Relaxed structures from a DFT study of an adlayer of CH3C on Si-terminated NiSi2(111)

They can include metastable forms and reference structures, such as a clean host or a free molecule. Learned potentials proposed many of the starting structures, and made any amorphous part.

A slab (C14H21Ni36Si72), relaxed in rev-vdW-DF2 with the first 54 atoms held:
143
Lattice="11.5344 0 0 -5.7672 9.9891 0 0 0 27.5" pbc="T T F"
Si 0 2.22 6
Si 3.845 2.22 6
Si 7.69 2.22 6
Si -1.922 5.55 6
Si 1.922 5.55 6
Si 5.767 5.55 6
Si -3.845 8.879 6
Si 0 8.879 6
Si 3.845 8.879 6
Ni 1.922 1.11 6.785
Ni 5.767 1.11 6.785
Ni 9.612 1.11 6.785
Ni 0 4.44 6.785
Ni 3.845 4.44 6.785
Ni 7.69 4.44 6.785
Ni -1.922 7.769 6.785
Ni 1.922 7.769 6.785
Ni 5.767 7.769 6.785
Si 0 0 7.57
Si 3.845 0 7.57
Si 7.69 0 7.57
Si -1.922 3.33 7.57
Si 1.922 3.33 7.57
Si 5.767 3.33 7.57
Si -3.845 6.659 7.57
Si 0 6.659 7.57
Si 3.845 6.659 7.57
Si 1.922 1.11 9.139
Si 5.767 1.11 9.139
Si 9.612 1.11 9.139
Si 0 4.44 9.139
Si 3.845 4.44 9.139
Si 7.69 4.44 9.139
Si -1.922 7.769 9.139
Si 1.922 7.769 9.139
Si 5.767 7.769 9.139
Ni 0 0 9.924
Ni 3.845 0 9.924
Ni 7.69 0 9.924
Ni -1.922 3.33 9.924
Ni 1.922 3.33 9.924
Ni 5.767 3.33 9.924
Ni -3.845 6.659 9.924
Ni 0 6.659 9.924
Ni 3.845 6.659 9.924
Si 0 2.22 10.709
Si 3.845 2.22 10.709
Si 7.69 2.22 10.709
Si -1.922 5.55 10.709
Si 1.922 5.55 10.709
Si 5.767 5.55 10.709
Si -3.845 8.879 10.709
Si 0 8.879 10.709
Si 3.845 8.879 10.709
Si 5.815 3.299 12.285
Si -1.907 3.352 12.3
Si 1.914 3.354 12.294
Si 3.84 6.625 12.289
Si 7.698 6.616 12.283
Si -0.012 6.658 12.283
Si -1.892 9.926 12.29
Si -5.746 9.988 12.288
Si 1.956 9.987 12.28
Ni 0.031 2.238 13.043
Ni 3.859 2.183 12.993
Ni 5.766 5.489 13.029
Ni -1.925 5.564 13.019
Ni -3.835 8.838 13.007
Ni 3.872 8.848 13.032
Ni 7.72 2.223 13.098
Ni 1.881 5.568 13.102
Ni 0.053 8.877 13.056
Si 1.942 1.071 13.812
Si 9.656 1.095 13.842
Si 3.82 4.4 13.8
Si 5.799 7.697 13.848
Si 5.774 1.105 13.909
Si -0.12 4.495 14.026
Si 7.766 4.521 14.049
Si -1.873 7.715 13.985
Si 1.948 7.787 13.952
Si 3.836 2.165 15.324
Si -3.83 8.789 15.337
Si 7.682 2.249 15.432
Si 0.012 2.319 15.414
Si 5.689 5.429 15.383
Si 0.096 8.892 15.444
Si 3.905 8.851 15.39
Si 1.803 5.587 15.489
Ni 3.629 4.318 16.042
Ni 1.919 0.996 16.076
Ni 9.832 1.006 16.124
Ni 5.744 7.602 16.109
Ni 5.792 1.08 16.24
Ni 2.054 7.838 16.32
Ni -1.84 8.041 16.281
Ni -0.159 4.431 16.425
Ni 7.487 4.401 16.395
Si -2.113 5.691 16.775
Si -5.63 9.827 16.849
Si 1.836 3.242 16.91
Si 3.938 6.479 16.956
Si 0.143 6.719 17.021
Si 7.806 0.237 17.053
Si 9.328 3.042 17.127
Si 5.442 3.692 17.397
Si 3.739 0.828 17.785
Si -3.53 7.837 17.89
C 8.97 1.398 18.018
C 2.14 1.772 17.996
C 4.185 4.96 18.012
C 6.221 8.412 17.985
C 5.281 1.903 18.064
C -3.232 5.991 18.178
C -2.074 8.979 18.253
H 0.278 1.919 19.109
H -0.027 8.76 19.053
C 1.307 1.548 19.238
H 2.332 5.073 19.191
C 5.486 7.994 19.249
H 4.394 8.143 19.169
C 3.382 4.734 19.277
C -1.074 8.523 19.314
C 9.444 1.068 19.426
C 6.032 1.75 19.39
H 6.982 2.309 19.375
H 10.244 0.319 19.458
H 1.263 0.488 19.539
H 8.586 4.305 19.523
C 8.109 5.301 19.506
H 5.645 6.926 19.468
H -1.121 7.432 19.476
H 6.276 0.708 19.646
H 3.369 3.674 19.578
H 7.045 5.157 19.765
H 8.612 0.67 20.03
H 9.817 1.963 19.95
H 1.739 2.111 20.085
H 3.832 5.308 20.107
H 5.831 8.564 20.133
H 5.427 2.159 20.221
H -2.974 5.892 20.326
H -1.285 9.005 20.287

A slab (C14H21Ni36Si72), relaxed in rev-vdW-DF2 with the first 54 atoms held:
143
Lattice="11.5344 0 0 -5.7672 9.9891 0 0 0 27.5" pbc="T T F"
Si 0 2.22 6
Si 3.845 2.22 6
Si 7.69 2.22 6
Si -1.922 5.55 6
Si 1.922 5.55 6
Si 5.767 5.55 6
Si -3.845 8.879 6
Si 0 8.879 6
Si 3.845 8.879 6
Ni 1.922 1.11 6.785
Ni 5.767 1.11 6.785
Ni 9.612 1.11 6.785
Ni 0 4.44 6.785
Ni 3.845 4.44 6.785
Ni 7.69 4.44 6.785
Ni -1.922 7.769 6.785
Ni 1.922 7.769 6.785
Ni 5.767 7.769 6.785
Si 0 0 7.57
Si 3.845 0 7.57
Si 7.69 0 7.57
Si -1.922 3.33 7.57
Si 1.922 3.33 7.57
Si 5.767 3.33 7.57
Si -3.845 6.659 7.57
Si 0 6.659 7.57
Si 3.845 6.659 7.57
Si 1.922 1.11 9.139
Si 5.767 1.11 9.139
Si 9.612 1.11 9.139
Si 0 4.44 9.139
Si 3.845 4.44 9.139
Si 7.69 4.44 9.139
Si -1.922 7.769 9.139
Si 1.922 7.769 9.139
Si 5.767 7.769 9.139
Ni 0 0 9.924
Ni 3.845 0 9.924
Ni 7.69 0 9.924
Ni -1.922 3.33 9.924
Ni 1.922 3.33 9.924
Ni 5.767 3.33 9.924
Ni -3.845 6.659 9.924
Ni 0 6.659 9.924
Ni 3.845 6.659 9.924
Si 0 2.22 10.709
Si 3.845 2.22 10.709
Si 7.69 2.22 10.709
Si -1.922 5.55 10.709
Si 1.922 5.55 10.709
Si 5.767 5.55 10.709
Si -3.845 8.879 10.709
Si 0 8.879 10.709
Si 3.845 8.879 10.709
Si 3.907 0.017 12.258
Si 1.93 3.34 12.279
Si 5.841 3.329 12.269
Si 9.622 3.27 12.28
Si -0.001 6.6 12.275
Si -3.798 6.668 12.266
Si 3.85 6.667 12.298
Si 1.957 9.918 12.296
Si 5.766 9.98 12.301
Ni 3.909 2.261 12.994
Ni 5.831 5.567 12.995
Ni -3.778 8.928 12.996
Ni 7.725 2.138 13.072
Ni 0.011 2.211 13.066
Ni -1.93 5.47 13.098
Ni 1.914 5.552 13.057
Ni 0.02 8.8 13.06
Ni 3.871 8.85 13.144
Si 1.976 1.176 13.816
Si 3.877 4.507 13.782
Si 5.785 1.064 13.884
Si 7.678 4.319 13.9
Si -1.957 7.689 13.88
Si 5.857 7.786 13.861
Si 9.644 1.072 13.963
Si 0.025 4.405 13.95
Si 1.976 7.705 14.135
Si 3.923 2.347 15.289
Si 5.926 5.582 15.315
Si -0.14 8.781 15.326
Si -3.724 9.034 15.294
Si -1.98 5.415 15.433
Si 7.709 2.036 15.533
Si -0.042 2.159 15.499
Si 1.835 5.465 15.499
Si 3.922 8.748 15.651
Ni 3.953 4.675 16.021
Ni 2.081 1.314 16.084
Ni 6.077 7.86 16.148
Ni 5.656 1.083 16.159
Ni 7.628 4.286 16.226
Ni -2.097 7.717 16.205
Ni 9.628 0.933 16.284
Ni -0.057 4.352 16.281
Ni 2.347 7.425 16.534
Si 0.376 0.007 16.959
Si 5.543 3.221 16.992
Si 9.576 3.197 17.034
Si 2.309 3.378 17.049
Si 4.437 6.57 17.109
C 2.711 9.483 17.3
Si -2.222 9.75 17.347
Si 7.631 6.209 17.437
Si -0.616 6.318 17.412
Si 0.844 9.086 17.472
C 3.966 3.764 17.927
C 5.228 0.252 18.026
C 1.903 0.415 17.995
C 0.889 7.287 18.028
C -2.272 6.824 18.144
C 6.006 6.893 18.078
H 4.389 9.354 18.739
C 3.309 9.579 18.708
H 8.974 0.624 19.081
C 1.752 1.181 19.302
H 0.875 1.852 19.289
C 4.071 4.39 19.309
C 5.401 0.955 19.368
H 1.322 5.656 19.415
C 1.304 6.762 19.404
H 2.807 8.919 19.437
H 6.423 1.36 19.481
H 2.631 1.794 19.546
H 4.712 1.798 19.501
H 5.094 4.732 19.533
H 3.397 5.246 19.453
C -2.214 7.547 19.486
C 5.961 7.51 19.474
H 6.396 8.521 19.517
H -1.255 8.068 19.629
H -3.014 8.29 19.621
H 2.304 7.098 19.714
H 4.935 7.575 19.866
H 1.607 0.48 20.145
H 3.802 3.65 20.084
H 5.233 0.257 20.21
H 6.528 6.887 20.186
H 0.601 7.068 20.202
H -2.31 6.811 20.304

A slab (C14H21Ni36Si72), relaxed in rev-vdW-DF2 with the first 54 atoms held:
143
Lattice="11.5344 0 0 -5.7672 9.9891 0 0 0 27.5" pbc="T T F"
Si 0 2.22 6
Si 3.845 2.22 6
Si 7.69 2.22 6
Si -1.922 5.55 6
Si 1.922 5.55 6
Si 5.767 5.55 6
Si -3.845 8.879 6
Si 0 8.879 6
Si 3.845 8.879 6
Ni 1.922 1.11 6.785
Ni 5.767 1.11 6.785
Ni 9.612 1.11 6.785
Ni 0 4.44 6.785
Ni 3.845 4.44 6.785
Ni 7.69 4.44 6.785
Ni -1.922 7.769 6.785
Ni 1.922 7.769 6.785
Ni 5.767 7.769 6.785
Si 0 0 7.57
Si 3.845 0 7.57
Si 7.69 0 7.57
Si -1.922 3.33 7.57
Si 1.922 3.33 7.57
Si 5.767 3.33 7.57
Si -3.845 6.659 7.57
Si 0 6.659 7.57
Si 3.845 6.659 7.57
Si 1.922 1.11 9.139
Si 5.767 1.11 9.139
Si 9.612 1.11 9.139
Si 0 4.44 9.139
Si 3.845 4.44 9.139
Si 7.69 4.44 9.139
Si -1.922 7.769 9.139
Si 1.922 7.769 9.139
Si 5.767 7.769 9.139
Ni 0 0 9.924
Ni 3.845 0 9.924
Ni 7.69 0 9.924
Ni -1.922 3.33 9.924
Ni 1.922 3.33 9.924
Ni 5.767 3.33 9.924
Ni -3.845 6.659 9.924
Ni 0 6.659 9.924
Ni 3.845 6.659 9.924
Si 0 2.22 10.709
Si 3.845 2.22 10.709
Si 7.69 2.22 10.709
Si -1.922 5.55 10.709
Si 1.922 5.55 10.709
Si 5.767 5.55 10.709
Si -3.845 8.879 10.709
Si 0 8.879 10.709
Si 3.845 8.879 10.709
Si 0.035 0.039 12.282
Si 7.734 0.015 12.275
Si 1.919 3.312 12.285
Si 5.819 3.309 12.292
Si -1.93 3.355 12.309
Si 0.005 6.618 12.284
Si 7.692 6.633 12.291
Si 3.873 6.652 12.277
Si -1.89 9.933 12.284
Ni 3.872 2.186 13.038
Ni 1.954 5.511 13.022
Ni 5.761 5.498 13.041
Ni -1.937 5.566 13.015
Ni -3.83 8.871 13.029
Ni 0.051 8.853 13
Ni 3.912 8.916 13.032
Ni 7.712 2.221 13.104
Ni -0.004 2.263 13.107
Si 1.992 7.738 13.75
Si 1.929 1.091 13.862
Si 5.805 1.089 13.874
Si 3.837 4.387 13.896
Si 5.796 7.72 13.854
Si 9.617 1.145 13.986
Si -0.072 4.553 13.99
Si -1.899 7.719 13.959
Si 7.782 4.477 14.107
Si 0.123 8.819 15.286
Si 3.862 2.091 15.367
Si 0.014 2.332 15.438
Si 1.932 5.487 15.412
Si 5.687 5.465 15.395
Si -3.851 8.829 15.359
Si 3.936 8.954 15.399
Si 7.685 2.277 15.563
Ni 2.175 7.69 15.98
Ni 5.701 7.641 16.127
Ni 5.779 0.919 16.152
Ni 1.884 1.054 16.162
Ni 3.707 4.221 16.238
Ni -0.033 4.793 16.308
Ni -1.837 7.997 16.281
Ni 9.637 1.102 16.369
Ni 7.392 4.412 16.411
Si -2.151 5.473 16.759
Si 3.883 6.427 16.826
Si 5.828 9.878 16.94
Si 0.177 7.036 16.985
Si 1.837 9.746 17.019
Si 5.556 3.117 17.113
Si -1.232 3.122 17.437
Si 2.021 3.121 17.389
Si 3.835 0.503 17.836
Si -3.639 7.672 17.774
C 1.44 8.104 17.915
C 8.089 5.812 18.014
C 6.188 8.397 17.99
C 5.418 1.508 18.082
C 0.416 3.791 18.073
C 2.346 1.515 18.204
C -2.142 8.68 18.268
H 7.292 1.848 19.152
C 6.309 1.366 19.309
H 2.672 6.852 19.266
C 2.03 7.747 19.273
C 5.494 8.071 19.302
C 1.561 1.123 19.446
H 0.488 1.378 19.385
H 8.258 4.169 19.435
C 0.447 4.484 19.427
C 7.828 5.183 19.374
H 4.503 8.54 19.353
H 1.295 5.179 19.521
H 5.362 6.987 19.454
H -1.288 7.084 19.515
C -1.395 8.183 19.503
H 6.5 0.322 19.6
H -0.477 5.054 19.629
H 6.748 5.091 19.585
H -0.391 8.611 19.593
H 1.642 0.049 19.666
H 2.627 8.575 19.682
H 1.23 7.55 20.006
H 5.841 1.865 20.177
H 0.552 3.741 20.239
H -3.269 5.779 20.198
H 6.072 8.452 20.164
H 1.974 1.666 20.316
H -1.951 8.461 20.419

A slab (C14H21Ni36Si72), relaxed in rev-vdW-DF2 with the first 54 atoms held:
143
Lattice="11.5344 0 0 -5.7672 9.9891 0 0 0 27.5" pbc="T T F"
Si 0 2.22 6
Si 3.845 2.22 6
Si 7.69 2.22 6
Si -1.922 5.55 6
Si 1.922 5.55 6
Si 5.767 5.55 6
Si -3.845 8.879 6
Si 0 8.879 6
Si 3.845 8.879 6
Ni 1.922 1.11 6.785
Ni 5.767 1.11 6.785
Ni 9.612 1.11 6.785
Ni 0 4.44 6.785
Ni 3.845 4.44 6.785
Ni 7.69 4.44 6.785
Ni -1.922 7.769 6.785
Ni 1.922 7.769 6.785
Ni 5.767 7.769 6.785
Si 0 0 7.57
Si 3.845 0 7.57
Si 7.69 0 7.57
Si -1.922 3.33 7.57
Si 1.922 3.33 7.57
Si 5.767 3.33 7.57
Si -3.845 6.659 7.57
Si 0 6.659 7.57
Si 3.845 6.659 7.57
Si 1.922 1.11 9.139
Si 5.767 1.11 9.139
Si 9.612 1.11 9.139
Si 0 4.44 9.139
Si 3.845 4.44 9.139
Si 7.69 4.44 9.139
Si -1.922 7.769 9.139
Si 1.922 7.769 9.139
Si 5.767 7.769 9.139
Ni 0 0 9.924
Ni 3.845 0 9.924
Ni 7.69 0 9.924
Ni -1.922 3.33 9.924
Ni 1.922 3.33 9.924
Ni 5.767 3.33 9.924
Ni -3.845 6.659 9.924
Ni 0 6.659 9.924
Ni 3.845 6.659 9.924
Si 0 2.22 10.709
Si 3.845 2.22 10.709
Si 7.69 2.22 10.709
Si -1.922 5.55 10.709
Si 1.922 5.55 10.709
Si 5.767 5.55 10.709
Si -3.845 8.879 10.709
Si 0 8.879 10.709
Si 3.845 8.879 10.709
Si 3.907 0.016 12.258
Si 1.93 3.34 12.28
Si 5.841 3.329 12.27
Si 9.622 3.27 12.281
Si 0 6.6 12.275
Si -3.798 6.668 12.266
Si 3.85 6.666 12.298
Si 1.957 9.919 12.296
Si 5.766 9.98 12.301
Ni 3.909 2.26 12.994
Ni 5.832 5.567 12.995
Ni -3.778 8.928 12.996
Ni 7.725 2.138 13.072
Ni 0.011 2.211 13.067
Ni -1.928 5.471 13.098
Ni 1.915 5.552 13.057
Ni 0.02 8.801 13.06
Ni 3.871 8.85 13.142
Si 1.976 1.176 13.817
Si 3.878 4.506 13.781
Si 5.786 1.064 13.885
Si 7.679 4.32 13.899
Si -1.957 7.691 13.879
Si 5.856 7.786 13.86
Si 9.644 1.071 13.964
Si 0.025 4.405 13.951
Si 1.976 7.705 14.133
Si 3.922 2.344 15.29
Si 5.926 5.582 15.314
Si -0.135 8.777 15.327
Si -3.725 9.033 15.295
Si -1.98 5.416 15.433
Si 7.708 2.037 15.533
Si -0.044 2.158 15.501
Si 1.837 5.464 15.501
Si 3.919 8.747 15.65
Ni 3.956 4.67 16.019
Ni 2.08 1.313 16.085
Ni 6.074 7.861 16.147
Ni 5.657 1.082 16.16
Ni 7.628 4.286 16.225
Ni -2.096 7.718 16.204
Ni 9.624 0.93 16.287
Ni -0.057 4.351 16.282
Ni 2.338 7.43 16.531
Si 0.374 0.006 16.96
Si 5.545 3.22 16.991
Si 9.575 3.196 17.034
Si 2.309 3.377 17.052
Si 4.431 6.571 17.103
C 2.709 9.486 17.305
Si -2.224 9.749 17.348
Si 7.627 6.209 17.435
Si -0.617 6.319 17.411
Si 0.843 9.088 17.478
C 3.968 3.764 17.927
C 5.225 0.253 18.028
C 1.901 0.414 17.997
C 0.887 7.286 18.029
C -2.275 6.823 18.143
C 6 6.892 18.076
H 4.389 9.348 18.743
C 3.31 9.577 18.712
H 8.981 0.623 19.086
C 1.751 1.177 19.305
H 0.873 1.848 19.293
C 4.078 4.395 19.306
C 5.397 0.958 19.37
H 3.412 5.258 19.447
H 1.328 5.647 19.402
C 1.308 6.754 19.4
H 2.804 8.921 19.441
H 6.42 1.358 19.484
H 2.629 1.791 19.549
H 4.711 1.804 19.498
H 5.104 4.728 19.529
C -2.216 7.544 19.485
C 5.955 7.505 19.474
H 6.386 8.518 19.519
H -1.256 8.065 19.628
H -3.015 8.286 19.623
H 2.309 7.09 19.709
H 4.93 7.563 19.869
H 1.606 0.474 20.146
H 3.8 3.66 20.084
H 5.224 0.263 20.212
H 6.527 6.883 20.182
H 0.607 7.053 20.203
H -2.31 6.806 20.302

A slab (C16H24Ni36Si72), relaxed in rev-vdW-DF2 with the first 54 atoms held:
148
Lattice="11.5344 0 0 -5.7672 9.9891 0 0 0 27.5" pbc="T T F"
Si 0 2.22 6
Si 3.845 2.22 6
Si 7.69 2.22 6
Si -1.922 5.55 6
Si 1.922 5.55 6
Si 5.767 5.55 6
Si -3.845 8.879 6
Si 0 8.879 6
Si 3.845 8.879 6
Ni 1.922 1.11 6.785
Ni 5.767 1.11 6.785
Ni 9.612 1.11 6.785
Ni 0 4.44 6.785
Ni 3.845 4.44 6.785
Ni 7.69 4.44 6.785
Ni -1.922 7.769 6.785
Ni 1.922 7.769 6.785
Ni 5.767 7.769 6.785
Si 0 0 7.57
Si 3.845 0 7.57
Si 7.69 0 7.57
Si -1.922 3.33 7.57
Si 1.922 3.33 7.57
Si 5.767 3.33 7.57
Si -3.845 6.659 7.57
Si 0 6.659 7.57
Si 3.845 6.659 7.57
Si 1.922 1.11 9.139
Si 5.767 1.11 9.139
Si 9.612 1.11 9.139
Si 0 4.44 9.139
Si 3.845 4.44 9.139
Si 7.69 4.44 9.139
Si -1.922 7.769 9.139
Si 1.922 7.769 9.139
Si 5.767 7.769 9.139
Ni 0 0 9.924
Ni 3.845 0 9.924
Ni 7.69 0 9.924
Ni -1.922 3.33 9.924
Ni 1.922 3.33 9.924
Ni 5.767 3.33 9.924
Ni -3.845 6.659 9.924
Ni 0 6.659 9.924
Ni 3.845 6.659 9.924
Si 0 2.22 10.709
Si 3.845 2.22 10.709
Si 7.69 2.22 10.709
Si -1.922 5.55 10.709
Si 1.922 5.55 10.709
Si 5.767 5.55 10.709
Si -3.845 8.879 10.709
Si 0 8.879 10.709
Si 3.845 8.879 10.709
Si 7.731 0.024 12.279
Si 0.022 0.055 12.286
Si 1.922 3.309 12.283
Si 5.811 3.316 12.296
Si -1.932 3.374 12.306
Si 0.012 6.618 12.278
Si 7.686 6.643 12.295
Si 3.886 6.663 12.283
Si -1.908 9.905 12.286
Ni 3.869 2.148 12.995
Ni 1.963 5.516 13.005
Ni -1.932 5.586 13.02
Ni 0.056 8.842 12.999
Ni 3.905 8.93 13.041
Ni 7.708 2.24 13.098
Ni -0.01 2.29 13.113
Ni 5.772 5.51 13.061
Ni -3.871 8.871 13.059
Si 5.806 1.082 13.847
Si 3.853 4.356 13.841
Si 2 7.734 13.769
Si 1.914 1.112 13.874
Si 5.757 7.711 13.944
Si 9.619 1.163 13.987
Si -0.074 4.574 14.005
Si -1.917 7.738 13.973
Si 7.781 4.509 14.097
Si 3.861 2.045 15.32
Si 1.97 5.468 15.342
Si 0.133 8.813 15.283
Si 5.688 5.486 15.441
Si -3.919 8.867 15.387
Si 3.893 8.988 15.41
Si 7.688 2.299 15.533
Si 0.005 2.363 15.459
Ni 2.168 7.658 16.017
Ni 5.817 0.914 16.114
Ni 3.788 4.156 16.103
Ni 1.873 1.111 16.181
Ni 0.044 4.796 16.347
Ni 5.567 7.609 16.259
Ni -1.872 8.096 16.289
Ni 9.601 1.13 16.366
Ni 7.477 4.472 16.423
Si -2.103 5.633 16.722
Si 5.793 9.915 16.946
Si 5.625 3.115 16.981
Si 3.74 6.323 16.969
Si 0.144 7.083 17.013
Si 1.83 9.754 17.024
Si -1.318 3.174 17.394
Si 1.983 3.593 17.693
Si 3.709 0.719 17.811
Si -3.667 7.785 17.8
C 1.408 8.144 17.941
C 5.376 1.584 18.017
C -3.369 5.929 18.03
C 6.135 8.46 18.038
C 3.36 4.845 18.06
C 2.225 1.796 18.155
C 0.206 3.936 18.21
C -2.222 8.881 18.257
H 7.219 1.963 19.116
H 5.247 4.792 19.197
H 0.337 1.464 19.279
C 6.247 1.456 19.261
C 4.177 4.554 19.312
H 2.503 6.852 19.345
C 1.97 7.815 19.311
C 1.429 1.337 19.383
H 8.338 4.268 19.44
C 7.997 5.317 19.41
C 5.495 8.224 19.395
C 0.044 4.668 19.535
H -1.334 7.338 19.544
C -1.436 8.436 19.486
H 4.53 8.743 19.473
H -0.424 8.852 19.514
H 1.618 0.279 19.614
H 6.465 0.417 19.552
H 4.107 3.495 19.611
H -0.91 5.209 19.618
H 5.32 7.157 19.601
H 6.947 5.324 19.744
H 0.857 5.391 19.709
H 2.661 8.595 19.663
H 5.763 1.939 20.13
H 1.163 7.753 20.06
H 3.8 5.155 20.16
H -2.972 5.873 20.182
H 6.128 8.612 20.215
H 1.736 1.923 20.27
H 0.074 3.941 20.368
H -1.953 8.762 20.41

A slab (C16H24Ni36Si72), relaxed in rev-vdW-DF2 with the first 54 atoms held:
148
Lattice="11.5344 0 0 -5.7672 9.9891 0 0 0 27.5" pbc="T T F"
Si 0 2.22 6
Si 3.845 2.22 6
Si 7.69 2.22 6
Si -1.922 5.55 6
Si 1.922 5.55 6
Si 5.767 5.55 6
Si -3.845 8.879 6
Si 0 8.879 6
Si 3.845 8.879 6
Ni 1.922 1.11 6.785
Ni 5.767 1.11 6.785
Ni 9.612 1.11 6.785
Ni 0 4.44 6.785
Ni 3.845 4.44 6.785
Ni 7.69 4.44 6.785
Ni -1.922 7.769 6.785
Ni 1.922 7.769 6.785
Ni 5.767 7.769 6.785
Si 0 0 7.57
Si 3.845 0 7.57
Si 7.69 0 7.57
Si -1.922 3.33 7.57
Si 1.922 3.33 7.57
Si 5.767 3.33 7.57
Si -3.845 6.659 7.57
Si 0 6.659 7.57
Si 3.845 6.659 7.57
Si 1.922 1.11 9.139
Si 5.767 1.11 9.139
Si 9.612 1.11 9.139
Si 0 4.44 9.139
Si 3.845 4.44 9.139
Si 7.69 4.44 9.139
Si -1.922 7.769 9.139
Si 1.922 7.769 9.139
Si 5.767 7.769 9.139
Ni 0 0 9.924
Ni 3.845 0 9.924
Ni 7.69 0 9.924
Ni -1.922 3.33 9.924
Ni 1.922 3.33 9.924
Ni 5.767 3.33 9.924
Ni -3.845 6.659 9.924
Ni 0 6.659 9.924
Ni 3.845 6.659 9.924
Si 0 2.22 10.709
Si 3.845 2.22 10.709
Si 7.69 2.22 10.709
Si -1.922 5.55 10.709
Si 1.922 5.55 10.709
Si 5.767 5.55 10.709
Si -3.845 8.879 10.709
Si 0 8.879 10.709
Si 3.845 8.879 10.709
Si 0.004 0.035 12.276
Si 7.705 0.01 12.276
Si 1.944 3.302 12.267
Si 5.809 3.322 12.273
Si -1.924 3.379 12.307
Si -0.004 6.61 12.297
Si -3.826 6.651 12.29
Si 3.882 6.653 12.285
Si -1.906 9.926 12.264
Ni 3.911 2.142 12.999
Ni 1.958 5.506 13.008
Ni 0.018 8.834 13.038
Ni -3.876 8.867 13.049
Ni 3.877 8.897 13.01
Ni 7.713 2.233 13.084
Ni -0.005 2.265 13.06
Ni 5.796 5.548 13.058
Ni -1.932 5.585 13.175
Si 1.92 1.157 13.827
Si 3.885 4.375 13.781
Si 1.961 7.725 13.788
Si 5.853 1.043 13.922
Si 9.642 1.145 13.923
Si -0.022 4.464 13.965
Si 7.705 4.455 13.983
Si -1.937 7.804 13.99
Si 5.751 7.757 13.976
Si 3.994 2.039 15.314
Si 1.954 5.429 15.327
Si 3.804 8.955 15.31
Si -3.848 9.069 15.336
Si 0.1 8.796 15.369
Si 0.018 2.297 15.537
Si 7.727 2.254 15.49
Si 5.748 5.528 15.463
Si -2.027 5.661 15.763
Ni 3.882 4.187 16.011
Ni 2.103 7.619 16.049
Ni 1.993 1.298 16.073
Ni 5.998 0.896 16.241
Ni 9.642 1.188 16.232
Ni 7.617 4.463 16.299
Ni 0.019 4.59 16.332
Ni 5.479 7.649 16.274
Ni -1.793 7.905 16.296
Si 5.709 3.15 16.913
Si -1.866 3.355 16.939
Si 3.748 6.338 16.908
Si 0.101 6.824 16.994
C -3.182 6.302 17.298
Si 1.996 3.781 17.405
Si 1.712 9.508 17.361
Si -3.813 8.097 17.5
Si 4.871 9.572 17.457
Si 3.57 0.913 17.737
C 5.287 1.701 18.016
C 2.081 2.018 18.041
C 3.408 4.875 17.978
C 1.242 7.836 18.043
C 9.05 0.181 18.136
C -2.311 9.053 18.105
C 6.03 8.386 18.191
C -2.881 5.774 18.717
H 0.052 2.066 18.846
H -1.906 5.258 18.808
H 7.885 5.035 18.995
C 1.062 1.7 19.118
H 5.23 4.692 19.197
H 0.992 0.621 19.326
C 4.133 4.57 19.27
C 5.889 1.642 19.418
H 1.825 6.256 19.439
C 1.767 7.353 19.374
C -1.592 8.703 19.411
C 9.075 0.877 19.493
H 8.659 1.896 19.468
H -2.919 6.561 19.487
H -1.366 7.635 19.52
H -0.622 9.209 19.479
H 6.667 2.41 19.552
H 3.934 3.543 19.611
H 6.065 6.757 19.647
H 2.764 7.763 19.605
C 5.735 7.805 19.567
H 6.348 0.674 19.67
H 4.665 7.832 19.824
H 10.095 0.96 19.898
H 1.328 2.204 20.067
H 3.79 5.257 20.065
H 8.485 0.305 20.231
H 5.121 1.829 20.19
H 1.087 7.696 20.175
H 6.271 8.375 20.349
H -2.184 9.008 20.297
